Relaxed point defects in ZrNa2Se3 (C2/m)

Each is one defect in a periodic cell, named by the atoms that it adds and removes. Nearby atoms may have rearranged, and its site needn't be the most stable one. Unless it was free, the lattice is the bulk crystal's, which may come from another functional.

One Se vacancy (Na16Se23Zr8, charge +2), loosely relaxed in r2SCAN:
47
Lattice="-5.8041 -6.0308 6.8766 -5.8041 6.0308 6.8766 -8.1066 -6.0308 -6.8341" pbc="T T T"
Na -9.297 -5.991 -3.449
Na -5.772 -4.218 -3.372
Se -8.223 -3.864 -1.553
Se -4.763 -2.185 -1.568
Se -11.418 -6.054 -1.484
Se -11.737 -2.172 -1.477
Se -11.766 -9.765 -1.276
Zr -10.08 -8.004 -0.205
Zr -10.421 -3.974 -0.009
Zr -6.956 -2.055 -0.013
Zr -13.924 -2.149 0.131
Na -3.522 -0.022 0.054
Se -9.535 -6.089 1.54
Se -9.181 -2.188 1.548
Se -12.966 0.053 1.524
Se -12.657 -3.904 1.616
Se -5.693 -3.836 1.577
Se -2.238 -2.164 1.589
Se -5.999 -0.011 1.577
Na -8.125 -4.104 3.405
Na -11.495 -1.888 3.397
Na -15.087 -4.14 3.478
Na -4.649 -1.921 3.487
Na -8.123 -0.01 3.466
Na -4.641 1.892 3.469
Na -15.281 -7.884 3.634
Na -11.489 -5.879 3.611
Se -13.851 -2.128 5.234
Se -6.896 -6.137 5.25
Se -7.081 2.186 5.339
Se -13.722 -6.02 5.367
Se -10.508 -3.842 5.385
Se -7.038 -2.182 5.371
Se -10.23 0.001 5.378
Zr -6.023 -4.269 6.659
Na -5.847 0.045 6.812
Na -16.248 -6.021 6.903
Zr -9.272 -1.998 6.92
Na -12.711 0.033 6.943
Zr -9.295 2.047 6.904
Zr -12.674 -4.06 6.951
Se -15.02 -3.815 8.382
Se -7.914 -3.816 8.443
Se -8.285 0.017 8.444
Se -11.482 -2.186 8.462
Na -13.966 -1.969 10.271
Na -10.463 0.006 10.296

One Zr vacancy (Na16Se24Zr7, charge -4), loosely relaxed in r2SCAN:
47
Lattice="-5.8041 -6.0308 6.8766 -5.8041 6.0308 6.8766 -8.1066 -6.0308 -6.8341" pbc="T T T"
Na -9.287 -5.983 -3.482
Na -5.846 -4.14 -3.476
Se -11.378 -6.03 -1.513
Se -8.21 -3.825 -1.528
Se -11.675 -2.182 -1.493
Se -4.724 -2.161 -1.527
Zr -10.625 -8.179 0.026
Na -13.907 -6.153 0.04
Na -6.951 -5.979 0.024
Zr -6.952 -2.009 0.019
Zr -10.467 -4.043 0.101
Se -9.373 -5.993 1.539
Se -5.989 0.018 1.548
Se -12.658 -3.954 1.552
Se -5.692 -3.819 1.565
Se -9.182 -2.161 1.563
Se -12.54 -8.08 1.685
Se -12.868 -0.165 1.683
Na -15.007 -7.959 3.388
Na -11.543 -6.028 3.443
Na -4.68 1.957 3.44
Na -15.029 -4.072 3.472
Na -8.055 -4.135 3.505
Na -11.598 -1.972 3.486
Na -4.7 -1.924 3.531
Na -8.169 0.004 3.473
Se -6.843 -6.193 5.232
Se -7.169 -2.048 5.227
Se -10.533 -3.893 5.345
Se -17.314 -3.846 5.251
Se -13.724 -6.015 5.366
Se -13.963 -2.119 5.377
Se -10.339 0.037 5.376
Se -7.05 2.076 5.362
Zr -9.242 1.988 6.811
Na -16.302 -5.998 6.886
Na -9.212 -5.999 6.91
Zr -12.758 -3.882 6.893
Zr -9.084 -2.146 6.887
Zr -5.801 4.224 6.874
Se -14.979 -3.891 8.446
Se -11.552 -2.122 8.415
Se -8.33 0.003 8.428
Se -8.035 3.847 8.407
Se -8.2 -3.845 8.539
Na -13.913 -1.972 10.314
Na -10.423 0.043 10.397

One interstitial Se atom (Na16Se25Zr8, charge -2), relaxed in r2SCAN:
49
Lattice="-5.8041 -6.0308 6.8766 -5.8041 6.0308 6.8766 -8.1066 -6.0308 -6.8341" pbc="T T T"
Na -5.781 -4.154 -3.472
Na -9.259 -6.064 -3.443
Se -8.298 -3.771 -1.592
Se -11.796 -2.154 -1.631
Se -11.348 -6.102 -1.485
Se -4.848 -2.22 -1.504
Na -6.895 -5.809 -0.342
Zr -13.769 -9.987 -0.051
Zr -10.535 -3.955 -0.077
Zr -7.065 -1.918 0.02
Na -13.85 -6.06 0.061
Zr -10.151 -7.976 0.247
Se -5.749 -3.884 1.527
Se -9.235 -2.153 1.549
Se -2.299 -2.128 1.491
Se -12.918 -0.035 1.531
Se -12.584 -8.195 1.582
Se -12.797 -3.79 1.57
Se -5.976 -0.002 1.569
Se -9.93 -5.663 1.713
Na -15.055 -7.89 3.401
Na -15.157 -4.136 3.427
Na -8.105 -4.134 3.403
Na -4.591 -1.979 3.415
Na -11.593 -1.923 3.437
Na -8.117 -0.018 3.412
Na -11.774 -6.064 3.628
Na -4.608 1.631 3.592
Se -14.034 -2.251 5.159
Se -6.938 -2.157 5.237
Se -6.815 -5.993 5.327
Se -17.391 -3.858 5.348
Se -10.558 -3.85 5.342
Se -10.196 -0.035 5.329
Se -13.787 -5.962 5.438
Se -7.072 2.093 5.361
Na -16.336 -6.142 6.75
Zr -9.16 -2.147 6.799
Zr -5.798 4.009 6.848
Na -9.321 -5.981 6.892
Zr -9.297 1.99 6.939
Zr -12.772 -3.739 7.122
Se -13.608 -1.552 8.312
Se -15.184 -4.256 8.36
Se -7.811 -3.909 8.383
Se -8.262 0.006 8.393
Se -10.887 -2.454 8.625
Na -10.527 0.032 10.235
Na -14.142 -1.952 10.852

One interstitial Zr atom (Na16Se24Zr9, charge +4), loosely relaxed in r2SCAN:
49
Lattice="-5.8041 -6.0308 6.8766 -5.8041 6.0308 6.8766 -8.1066 -6.0308 -6.8341" pbc="T T T"
Na -9.249 -6.114 -3.462
Na -5.832 -4.149 -3.319
Se -8.286 -3.93 -1.57
Se -11.446 -6.039 -1.533
Se -11.707 -2.137 -1.491
Se -4.852 -2.157 -1.426
Zr -7.118 -2.239 -0.071
Zr -13.773 -10.048 0.026
Zr -10.539 -7.924 -0.013
Na -7.007 -6.051 0.048
Na -10.414 -0.017 0.039
Zr -10.556 -3.989 0.064
Zr -13.845 -1.899 0.114
Na -3.451 0.008 0.089
Se -9.491 -6.008 1.535
Se -9.242 -2.227 1.533
Se -12.589 -8.21 1.601
Se -12.723 -3.876 1.561
Se -5.781 -3.869 1.617
Se -12.862 0.006 1.6
Se -6.045 0.056 1.677
Zr -6.956 2.097 2.805
Na -15.028 -7.907 3.428
Na -11.686 -6.022 3.381
Na -15.106 -4.115 3.425
Na -8.081 -4.134 3.432
Na -4.549 -1.955 3.436
Na -3.912 1.949 3.428
Na -11.622 -1.936 3.451
Na -8.349 -0.607 3.524
Na -8.58 -7.439 3.797
Se -10.434 -3.897 5.299
Se -6.935 -2.174 5.314
Se -14.003 -2.122 5.303
Se -7.15 2.207 5.319
Se -13.772 -6.073 5.368
Se -6.735 -5.998 5.381
Se -17.384 -3.866 5.39
Se -10.294 -0.037 5.424
Zr -12.716 -3.988 6.431
Zr -9.039 -2 6.823
Na -5.816 0.014 6.871
Zr -9.46 2.016 6.989
Se -7.887 -3.839 8.356
Se -8.322 -0.002 8.414
Se -8.031 3.829 8.373
Se -14.92 -3.822 8.479
Se -11.449 -2.216 8.451
Na -10.396 0.045 10.402

One interstitial Zr atom (Na16Se24Zr9, charge +3, atomic moments summing to 0.7 μB), loosely relaxed in r2SCAN:
49
Lattice="-5.8041 -6.0308 6.8766 -5.8041 6.0308 6.8766 -8.1066 -6.0308 -6.8341" pbc="T T T"
Na -9.234 -6.125 -3.449
Na -5.834 -4.14 -3.335
Se -8.283 -3.916 -1.571
Se -11.429 -6.045 -1.529
Se -11.706 -2.139 -1.494
Se -4.844 -2.167 -1.425
Zr -7.118 -2.188 -0.091
Zr -13.781 -10.031 0.044
Zr -10.487 -7.952 -0.029
Na -7.01 -6.047 0.041
Na -10.409 -0.021 0.027
Zr -10.547 -3.991 0.064
Zr -13.866 -1.92 0.085
Na -3.447 0.011 0.079
Se -9.498 -6.009 1.544
Se -12.724 -3.885 1.549
Se -9.246 -2.224 1.536
Se -12.591 -8.193 1.588
Se -5.778 -3.865 1.602
Se -12.87 -0.004 1.583
Se -5.999 -0.017 1.701
Zr -6.941 2.096 2.704
Na -15.022 -7.891 3.419
Na -11.68 -5.99 3.416
Na -15.082 -4.119 3.443
Na -8.102 -4.134 3.429
Na -4.546 -1.968 3.442
Na -3.923 1.932 3.434
Na -11.647 -1.96 3.477
Na -8.339 -0.585 3.514
Na -8.575 -7.464 3.789
Se -10.429 -3.892 5.308
Se -6.953 -2.186 5.306
Se -14.016 -2.115 5.313
Se -7.162 2.221 5.279
Se -13.775 -6.078 5.363
Se -6.732 -5.996 5.371
Se -17.397 -3.872 5.388
Se -10.292 -0.032 5.416
Zr -12.73 -3.983 6.603
Zr -9.089 -2.031 6.801
Na -5.823 0.012 6.843
Zr -9.44 2.006 6.997
Se -7.892 -3.838 8.365
Se -8.305 0 8.391
Se -8.026 3.833 8.384
Se -15.017 -3.83 8.52
Se -11.399 -2.129 8.489
Na -10.38 0.053 10.385

Se in place of one Na atom (Na15Se25Zr8, charge +1), relaxed in r2SCAN:
48
Lattice="-5.8041 -6.0308 6.8766 -5.8041 6.0308 6.8766 -8.1066 -6.0308 -6.8341" pbc="T T T"
Na -9.273 -5.956 -3.404
Na -5.706 -4.083 -3.423
Se -8.115 -3.855 -1.597
Se -11.59 -2.13 -1.618
Se -11.416 -6.034 -1.517
Se -11.853 -9.849 -1.383
Se -4.633 -2.146 -1.444
Zr -13.681 -2.031 -0.067
Na -6.918 -5.968 0.019
Zr -10.346 -4.03 -0.034
Zr -6.942 -2.084 0.01
Zr -10.664 -8.059 0.138
Se -9.408 -6.067 1.49
Se -12.494 -3.819 1.455
Se -9.123 -2.182 1.55
Se -5.651 -3.853 1.588
Se -12.931 -0.004 1.588
Se -5.947 -0.016 1.593
Se -12.754 -8.164 1.69
Na -11.609 -5.956 3.437
Na -8.127 -4.14 3.448
Na -11.59 -1.915 3.415
Na -15.071 -7.848 3.475
Se -15.075 -3.821 3.475
Na -4.646 -1.916 3.489
Na -8.119 0.022 3.452
Na -4.724 1.955 3.45
Se -14.232 -2.346 5.155
Se -10.588 -3.855 5.317
Se -10.29 -0.016 5.311
Se -13.706 -6.065 5.388
Se -6.832 -6.066 5.418
Se -7.116 -2.186 5.353
Se -7.048 2.201 5.37
Zr -9.318 1.884 6.827
Na -16.22 -5.996 6.9
Na -9.317 -5.966 6.888
Zr -5.892 -4.03 6.94
Zr -9.296 -2.084 6.894
Na -5.827 0.032 6.884
Zr -12.723 -4.148 6.954
Se -14.992 -3.828 8.412
Se -11.606 -2.146 8.35
Se -8.341 -0.033 8.397
Se -8.122 -3.852 8.503
Se -7.809 3.682 8.627
Na -13.923 -1.919 10.333
Na -10.443 0.077 10.351

Se in place of one Na atom (Na15Se25Zr8, charge +3), loosely relaxed in r2SCAN:
48
Lattice="-5.8041 -6.0308 6.8766 -5.8041 6.0308 6.8766 -8.1066 -6.0308 -6.8341" pbc="T T T"
Na -9.359 -6.027 -3.434
Na -5.812 -4.145 -3.344
Se -11.702 -9.917 -1.471
Se -8.235 -3.883 -1.546
Se -4.728 -2.177 -1.545
Se -11.703 -2.147 -1.472
Se -11.637 -6.034 -1.4
Zr -10.345 -8.115 0.01
Na -6.969 -6.031 0.023
Zr -10.345 -3.952 0.008
Zr -6.971 -2.006 0.035
Na -10.412 -0.003 0.033
Na -3.519 -0.003 0.035
Se -12.808 -8.02 1.461
Se -9.482 -6.033 1.52
Se -12.808 -4.044 1.46
Se -2.227 -2.153 1.533
Se -5.687 -3.89 1.596
Se -9.207 -2.187 1.605
Se -12.897 -0.002 1.639
Se -6.041 -0.001 1.565
Na -8.116 -4.149 3.404
Na -4.608 -1.936 3.43
Na -4.608 1.93 3.431
Na -15.126 -7.953 3.511
Na -11.564 -6.031 3.461
Na -15.122 -4.105 3.508
Na -11.615 -1.886 3.532
Na -8.167 -0.005 3.468
Se -6.84 -6.033 5.298
Se -10.531 -3.857 5.33
Se -14.038 -2.149 5.332
Se -13.689 -6.032 5.375
Se -10.249 -0.001 5.414
Se -6.929 -2.001 5.467
Se -6.929 1.997 5.466
Zr -5.816 -4.116 6.885
Zr -12.774 -4.026 6.911
Zr -9.389 -2.097 6.908
Se -5.825 -0.001 6.89
Zr -9.387 2.094 6.908
Zr -5.816 4.112 6.885
Se -8.076 -0.002 8.318
Se -8.031 -3.88 8.409
Se -15.011 -3.851 8.48
Se -11.492 -2.144 8.474
Na -13.924 -1.893 10.285
Na -10.384 0 10.373

Se in place of one Na atom (Na15Se25Zr8, charge -1), loosely relaxed in r2SCAN:
48
Lattice="-5.8041 -6.0308 6.8766 -5.8041 6.0308 6.8766 -8.1066 -6.0308 -6.8341" pbc="T T T"
Na -9.273 -6.126 -3.401
Na -5.79 -4.113 -3.433
Se -8.148 -3.862 -1.556
Se -11.691 -9.879 -1.479
Se -11.384 -6.06 -1.496
Se -11.696 -2.201 -1.472
Se -4.735 -2.177 -1.534
Zr -10.345 -4.008 -0.06
Zr -6.947 -2.012 0.042
Zr -10.418 -8.076 0.089
Na -13.899 -6.014 0.136
Zr -13.929 -2.125 0.245
Se -2.699 -1.904 1.421
Se -12.665 -8.195 1.607
Se -9.403 -6.061 1.579
Se -12.318 -3.98 1.632
Se -5.738 -3.914 1.584
Se -9.128 -2.164 1.564
Se -12.929 0.024 1.602
Se -5.956 0 1.565
Se -14.817 -3.18 2.378
Na -15.085 -7.861 3.482
Na -11.582 -6.104 3.486
Na -8.129 -4.145 3.455
Na -11.652 -1.875 3.46
Na -4.753 -1.934 3.533
Na -8.104 -0.01 3.466
Na -4.624 1.876 3.478
Se -10.604 -3.808 5.297
Se -7.092 -2.177 5.349
Se -10.311 -0.015 5.318
Se -6.763 -6.059 5.388
Se -13.716 -6.044 5.394
Se -7.065 2.117 5.423
Se -14.007 -2.149 5.492
Na -9.344 -5.843 6.709
Zr -5.785 -4.017 6.838
Na -16.24 -6.038 6.893
Zr -12.809 -4.005 6.883
Zr -9.311 -2.097 6.937
Zr -9.369 1.921 6.854
Na -12.75 -0.033 6.951
Se -8.029 -3.859 8.448
Se -8.408 -0.06 8.384
Se -14.989 -3.898 8.495
Se -11.5 -2.221 8.489
Na -13.88 -1.946 10.388
Na -10.416 0.004 10.393

Se in place of one Na atom (Na15Se25Zr8, charge -3, atomic moments summing to 1.3 μB), loosely relaxed in r2SCAN:
48
Lattice="-5.8041 -6.0308 6.8766 -5.8041 6.0308 6.8766 -8.1066 -6.0308 -6.8341" pbc="T T T"
Na -9.209 -6.03 -3.43
Na -5.726 -4.116 -3.443
Se -11.359 -6.034 -1.532
Se -8.177 -3.863 -1.54
Se -11.682 -2.151 -1.507
Se -4.67 -2.199 -1.494
Zr -10.474 -8.085 0.011
Zr -10.477 -3.977 0.007
Zr -6.824 -2.088 -0.022
Na -3.507 -0.001 0.108
Se -9.454 -6.03 1.524
Se -5.688 -3.896 1.541
Se -9.132 -2.182 1.526
Se -12.886 0.001 1.537
Se -12.596 -8.211 1.583
Se -12.598 -3.852 1.581
Se -5.971 0 1.567
Na -8.222 -4.192 3.379
Na -11.533 -1.92 3.435
Na -4.602 -1.939 3.431
Na -4.605 1.931 3.432
Na -14.972 -7.936 3.486
Na -11.553 -6.032 3.472
Na -14.967 -4.127 3.487
Na -8.058 -0.002 3.49
Se -7.009 -2.398 5.122
Se -7.008 2.398 5.124
Se -10.292 -0.002 5.238
Se -13.983 -2.169 5.338
Se -13.662 -6.034 5.367
Se -17.484 -3.878 5.374
Se -10.472 -3.833 5.382
Se -6.937 -6.033 5.478
Na -16.184 -6.033 6.89
Zr -5.846 -3.961 6.87
Zr -12.63 -3.947 6.851
Na -12.735 -0.003 6.859
Zr -5.845 3.961 6.871
Zr -9.076 -1.696 6.962
Zr -9.076 1.694 6.959
Se -7.021 -0.003 7.071
Se -14.935 -3.853 8.4
Se -11.491 -2.139 8.421
Se -7.971 -3.808 8.47
Se -7.969 3.806 8.47
Se -8.65 0.005 9.135
Na -14.035 -1.848 10.26
Na -10.917 -0.015 10.431

Se in place of one Na atom (Na15Se25Zr8, charge +2, atomic moments summing to 0.7 μB), relaxed in r2SCAN:
48
Lattice="-5.8041 -6.0308 6.8766 -5.8041 6.0308 6.8766 -8.1066 -6.0308 -6.8341" pbc="T T T"
Na -9.365 -6.038 -3.401
Na -5.795 -4.217 -3.341
Se -4.803 -2.152 -1.565
Se -8.258 -3.889 -1.537
Se -11.71 -2.15 -1.496
Se -11.647 -6.068 -1.35
Na -6.97 -6.032 0.027
Zr -10.38 -3.949 0.021
Zr -6.982 -2.017 0.042
Na -10.423 -0.01 0.041
Zr -13.85 -10.136 0.142
Zr -10.382 -8.171 0.097
Se -12.847 -4.018 1.413
Se -9.487 -6.023 1.533
Se -2.242 -2.143 1.535
Se -5.692 -3.874 1.566
Se -9.229 -2.176 1.615
Se -12.926 -0.08 1.636
Se -6.026 -0.01 1.556
Se -12.626 -8.282 1.655
Na -11.609 -6.021 3.432
Na -8.097 -4.107 3.412
Na -4.614 -1.942 3.435
Na -15.09 -7.951 3.48
Na -15.11 -4.091 3.495
Na -11.641 -1.924 3.517
Na -8.127 -0.012 3.503
Na -4.644 1.915 3.46
Se -6.807 -5.953 5.294
Se -10.506 -3.855 5.319
Se -7.108 2.248 5.28
Se -13.707 -6.024 5.378
Se -17.49 -3.891 5.399
Se -14.043 -2.16 5.366
Se -10.249 -0.01 5.403
Se -6.885 -2.014 5.519
Zr -9.352 2.137 6.838
Zr -5.885 4.102 6.79
Na -9.307 -6.026 6.888
Zr -12.755 -4.016 6.892
Zr -9.355 -2.085 6.912
Se -5.817 -0.003 6.885
Se -8.086 0.032 8.285
Se -8.025 -3.883 8.428
Se -14.932 -3.883 8.5
Se -11.476 -2.144 8.471
Na -13.943 -1.819 10.278
Na -10.366 0.007 10.333

Se in place of one Na atom (Na15Se25Zr8, charge -2, atomic moments summing to 0.6 μB), loosely relaxed in r2SCAN:
48
Lattice="-5.8041 -6.0308 6.8766 -5.8041 6.0308 6.8766 -8.1066 -6.0308 -6.8341" pbc="T T T"
Na -5.735 -4.118 -3.45
Na -9.226 -6.028 -3.436
Se -11.38 -6.034 -1.523
Se -8.17 -3.885 -1.526
Se -11.679 -2.156 -1.527
Se -4.675 -2.212 -1.497
Zr -10.462 -8.073 0.001
Zr -10.469 -3.988 -0.002
Zr -6.841 -2.082 -0.016
Na -3.489 -0.002 0.077
Se -9.458 -6.029 1.53
Se -5.68 -3.902 1.55
Se -9.138 -2.186 1.52
Se -12.902 0.001 1.522
Se -5.962 -0.003 1.55
Se -12.604 -8.224 1.576
Se -12.613 -3.847 1.567
Na -8.209 -4.169 3.397
Na -11.539 -1.919 3.425
Na -4.608 -1.926 3.428
Na -8.086 0.001 3.425
Na -4.616 1.916 3.43
Na -14.94 -7.991 3.53
Na -11.547 -6.033 3.461
Na -14.909 -4.047 3.529
Se -7.019 -2.316 5.136
Se -7.025 2.328 5.139
Se -10.294 -0.005 5.245
Se -13.652 -6.033 5.357
Se -17.478 -3.875 5.351
Se -10.479 -3.823 5.381
Se -13.967 -2.14 5.356
Se -6.891 -6.023 5.452
Na -16.189 -6.032 6.884
Zr -12.653 -3.961 6.858
Zr -5.829 -3.953 6.866
Zr -9.16 -1.758 6.937
Na -12.743 0.002 6.883
Zr -9.139 1.737 6.924
Zr -5.839 3.949 6.86
Se -7.117 -0.063 7.274
Se -14.938 -3.847 8.399
Se -11.49 -2.135 8.432
Se -7.973 3.796 8.444
Se -7.974 -3.793 8.451
Se -8.506 0.042 9.127
Na -14.022 -1.856 10.283
Na -10.854 -0.027 10.39

Se in place of one Zr atom (Na16Se25Zr7, charge -2), loosely relaxed in r2SCAN:
48
Lattice="-5.8041 -6.0308 6.8766 -5.8041 6.0308 6.8766 -8.1066 -6.0308 -6.8341" pbc="T T T"
Na -9.303 -5.994 -3.452
Na -5.832 -4.144 -3.438
Se -11.378 -6.014 -1.459
Se -8.209 -3.836 -1.526
Se -11.683 -2.184 -1.459
Se -4.716 -2.162 -1.517
Na -6.972 -6.019 -0.048
Zr -10.421 -3.973 0.024
Zr -6.937 -2.023 0.038
Na -13.881 -6.058 0.13
Na -10.49 0.021 0.056
Na -3.421 0.005 0.06
Zr -10.533 -7.967 0.25
Zr -13.831 -1.991 0.276
Se -5.703 -3.85 1.532
Se -5.991 0.014 1.536
Se -9.33 -5.968 1.595
Se -12.594 -3.971 1.636
Se -9.17 -2.143 1.567
Se -12.544 -8.075 1.721
Se -12.882 -0.148 1.703
Na -15.019 -7.969 3.406
Na -14.993 -4.172 3.404
Na -4.623 -1.882 3.401
Na -8.191 0.094 3.391
Na -11.505 -6.035 3.52
Na -8.063 -4.024 3.456
Na -11.6 -1.952 3.524
Na -4.705 1.954 3.459
Se -6.83 -6.396 5.296
Se -17.275 -3.781 5.295
Se -7.189 -1.812 5.302
Se -13.744 -6.037 5.359
Se -10.519 -3.876 5.373
Se -14.092 -2.208 5.354
Se -10.305 0.002 5.364
Se -7.053 2.112 5.374
Se -5.819 -4.027 5.494
Zr -12.793 -3.957 6.849
Zr -9.255 1.969 6.812
Zr -9.233 -2.136 7.044
Se -11.602 -2.131 8.406
Se -14.991 -3.885 8.458
Se -8.196 -3.847 8.529
Se -8.353 0.007 8.479
Se -8.035 3.815 8.465
Na -13.97 -2.009 10.299
Na -10.524 -0.023 10.275

Se in place of one Zr atom (Na16Se25Zr7, charge -4), loosely relaxed in r2SCAN:
48
Lattice="-5.8041 -6.0308 6.8766 -5.8041 6.0308 6.8766 -8.1066 -6.0308 -6.8341" pbc="T T T"
Na -9.274 -5.964 -3.461
Na -5.889 -4.141 -3.438
Se -11.415 -6.028 -1.556
Se -8.228 -3.816 -1.513
Se -11.686 -2.212 -1.481
Se -4.748 -2.165 -1.483
Zr -10.865 -8.242 -0.027
Na -7.004 -5.98 0.034
Zr -10.448 -4.115 0.092
Zr -6.96 -2.021 0.059
Na -10.429 -0.217 0.265
Se -9.456 -6.084 1.497
Se -12.644 -3.957 1.531
Se -5.708 -3.844 1.572
Se -6.043 0.039 1.56
Se -9.151 -2.283 1.652
Se -12.904 -0.154 1.67
Se -12.559 -7.981 1.879
Na -4.525 -1.755 3.194
Na -14.816 -4.068 3.284
Na -15.069 -7.937 3.445
Na -11.503 -5.957 3.54
Na -11.642 -1.964 3.5
Na -8.226 0.059 3.453
Na -4.746 1.963 3.468
Na -8.005 -4.155 3.586
Se -6.91 -6.274 5.22
Se -16.733 -4.341 5.258
Se -7.387 -1.933 5.278
Se -13.724 -6.035 5.413
Se -10.611 -3.864 5.399
Se -14.035 -2.103 5.39
Se -10.394 0.037 5.391
Se -7.08 2.05 5.386
Se -4.968 -3.242 5.474
Zr -9.275 1.962 6.825
Na -9.242 -5.985 6.904
Zr -12.883 -3.865 6.908
Na -5.839 -0.148 6.9
Zr -5.795 4.194 6.862
Zr -9.244 -2.143 7.031
Se -8.032 3.844 8.405
Se -15.064 -3.905 8.485
Se -11.635 -2.114 8.469
Se -8.385 0.004 8.478
Se -8.237 -3.851 8.573
Na -14.008 -2.025 10.335
Na -10.46 0.061 10.454

Se in place of one Zr atom (Na16Se25Zr7, charge -1, atomic moments summing to 0.6 μB), loosely relaxed in r2SCAN:
48
Lattice="-5.8041 -6.0308 6.8766 -5.8041 6.0308 6.8766 -8.1066 -6.0308 -6.8341" pbc="T T T"
Na -9.287 -5.998 -3.473
Na -5.829 -4.138 -3.475
Se -11.64 -9.822 -1.552
Se -11.37 -6.01 -1.481
Se -8.191 -3.846 -1.533
Se -11.67 -2.183 -1.483
Se -4.734 -2.183 -1.519
Zr -10.4 -3.966 -0.001
Zr -6.942 -2.03 0.049
Na -10.47 0.009 0.045
Na -3.458 -0.011 0.029
Na -13.892 -6.026 0.07
Zr -10.511 -7.941 0.239
Zr -13.822 -2.026 0.246
Se -5.993 0.018 1.529
Se -9.334 -5.972 1.593
Se -12.593 -3.956 1.616
Se -5.687 -3.859 1.572
Se -9.159 -2.156 1.578
Se -12.877 -0.137 1.65
Se -12.567 -8.053 1.678
Na -15.018 -7.995 3.378
Na -14.987 -4.203 3.385
Na -4.611 -1.841 3.388
Na -8.16 0.114 3.381
Na -4.685 1.949 3.446
Na -11.527 -6.046 3.504
Na -8.08 -4.066 3.485
Na -11.602 -1.936 3.497
Se -6.785 -6.241 5.311
Se -14.144 -2.236 5.341
Se -7.126 -1.951 5.301
Se -10.241 -0.012 5.345
Se -13.755 -6.059 5.357
Se -10.561 -3.87 5.352
Se -7.047 2.191 5.353
Se -5.809 -3.988 6.089
Zr -12.825 -3.984 6.839
Na -12.755 0.005 6.816
Zr -9.256 1.991 6.839
Zr -9.303 -2.134 7.021
Se -11.608 -2.142 8.407
Se -8.335 -0.011 8.443
Se -15.005 -3.875 8.452
Se -8.176 -3.867 8.452
Se -8.02 3.817 8.459
Na -13.979 -1.975 10.305
Na -10.47 -0.036 10.29

Se in place of one Zr atom (Na16Se25Zr7, charge -3, atomic moments summing to 0.6 μB), loosely relaxed in r2SCAN:
48
Lattice="-5.8041 -6.0308 6.8766 -5.8041 6.0308 6.8766 -8.1066 -6.0308 -6.8341" pbc="T T T"
Na -9.284 -5.988 -3.479
Na -5.873 -4.164 -3.439
Se -11.429 -6.055 -1.563
Se -8.221 -3.837 -1.521
Se -11.689 -2.214 -1.509
Se -4.74 -2.188 -1.489
Se -13.164 -9.296 -0.813
Zr -10.788 -8.149 0.027
Na -6.98 -6.006 0.004
Na -13.927 -6.115 0.081
Zr -10.46 -4.064 0.076
Zr -6.941 -2.05 0.051
Na -10.441 -0.165 0.156
Se -9.449 -6.067 1.479
Se -12.642 -3.936 1.533
Se -6.029 0.017 1.548
Se -5.703 -3.865 1.591
Se -9.16 -2.253 1.616
Se -12.893 -0.145 1.65
Se -12.534 -7.929 1.944
Na -14.825 -4.093 3.295
Na -4.615 -1.888 3.374
Na -8.21 0.097 3.414
Na -4.719 1.934 3.44
Na -15.085 -7.941 3.459
Na -8.072 -4.173 3.544
Na -11.626 -1.947 3.479
Na -11.473 -5.905 3.567
Se -6.895 -6.241 5.207
Se -16.962 -4.186 5.171
Se -7.303 -1.938 5.23
Se -13.736 -6.042 5.396
Se -10.589 -3.853 5.386
Se -14.055 -2.137 5.375
Se -10.325 0.009 5.384
Se -7.077 2.074 5.375
Zr -9.248 1.979 6.833
Na -9.246 -6 6.903
Zr -12.873 -3.911 6.877
Zr -5.805 4.208 6.859
Zr -9.243 -2.146 7.036
Se -15.071 -3.905 8.441
Se -11.616 -2.145 8.441
Se -8.035 3.842 8.41
Se -8.189 -3.848 8.53
Se -8.355 -0.002 8.464
Na -14.003 -2.006 10.314
Na -10.502 -0.082 10.344

Na in place of one Se atom (Na17Se23Zr8, charge +1), relaxed in r2SCAN:
48
Lattice="-5.8041 -6.0308 6.8766 -5.8041 6.0308 6.8766 -8.1066 -6.0308 -6.8341" pbc="T T T"
Na -9.257 -6.015 -3.455
Na -5.665 -4.395 -3.364
Se -8.238 -3.86 -1.591
Se -4.772 -2.202 -1.624
Se -11.412 -6.064 -1.544
Se -11.79 -2.218 -1.46
Zr -10.324 -8.095 -0.186
Na -6.968 -6.043 0.03
Zr -10.42 -4.011 0.015
Zr -6.931 -2.054 -0.023
Zr -13.946 -2.017 0.108
Na -3.464 0.008 0.056
Se -9.601 -6.123 1.538
Se -5.705 -3.877 1.523
Se -9.178 -2.21 1.545
Se -5.999 -0.026 1.517
Se -12.689 -3.938 1.572
Se -2.255 -2.157 1.556
Se -12.89 -0.001 1.565
Na -12.835 -7.895 2.26
Na -15.052 -4.143 3.413
Na -8.073 -4.106 3.42
Na -11.523 -1.953 3.41
Na -4.657 -1.926 3.414
Na -8.118 -0.013 3.442
Na -4.677 1.876 3.449
Na -11.367 -5.667 3.691
Na -15.486 -7.846 3.754
Se -13.69 -6.051 5.277
Se -6.815 -6.114 5.29
Se -17.474 -3.894 5.285
Se -13.922 -2.208 5.264
Se -7.002 -2.159 5.346
Se -7.103 2.198 5.303
Se -10.448 -3.819 5.446
Se -10.225 -0.046 5.397
Zr -5.82 -4.12 6.671
Na -5.854 0.103 6.689
Na -16.228 -6.046 6.875
Zr -12.791 -3.99 6.908
Zr -9.261 2.018 6.865
Zr -9.246 -2.038 6.953
Se -15.014 -3.876 8.41
Se -8.243 0.014 8.426
Se -7.797 -3.734 8.47
Se -11.485 -2.19 8.464
Na -13.96 -1.948 10.265
Na -10.475 0.007 10.252
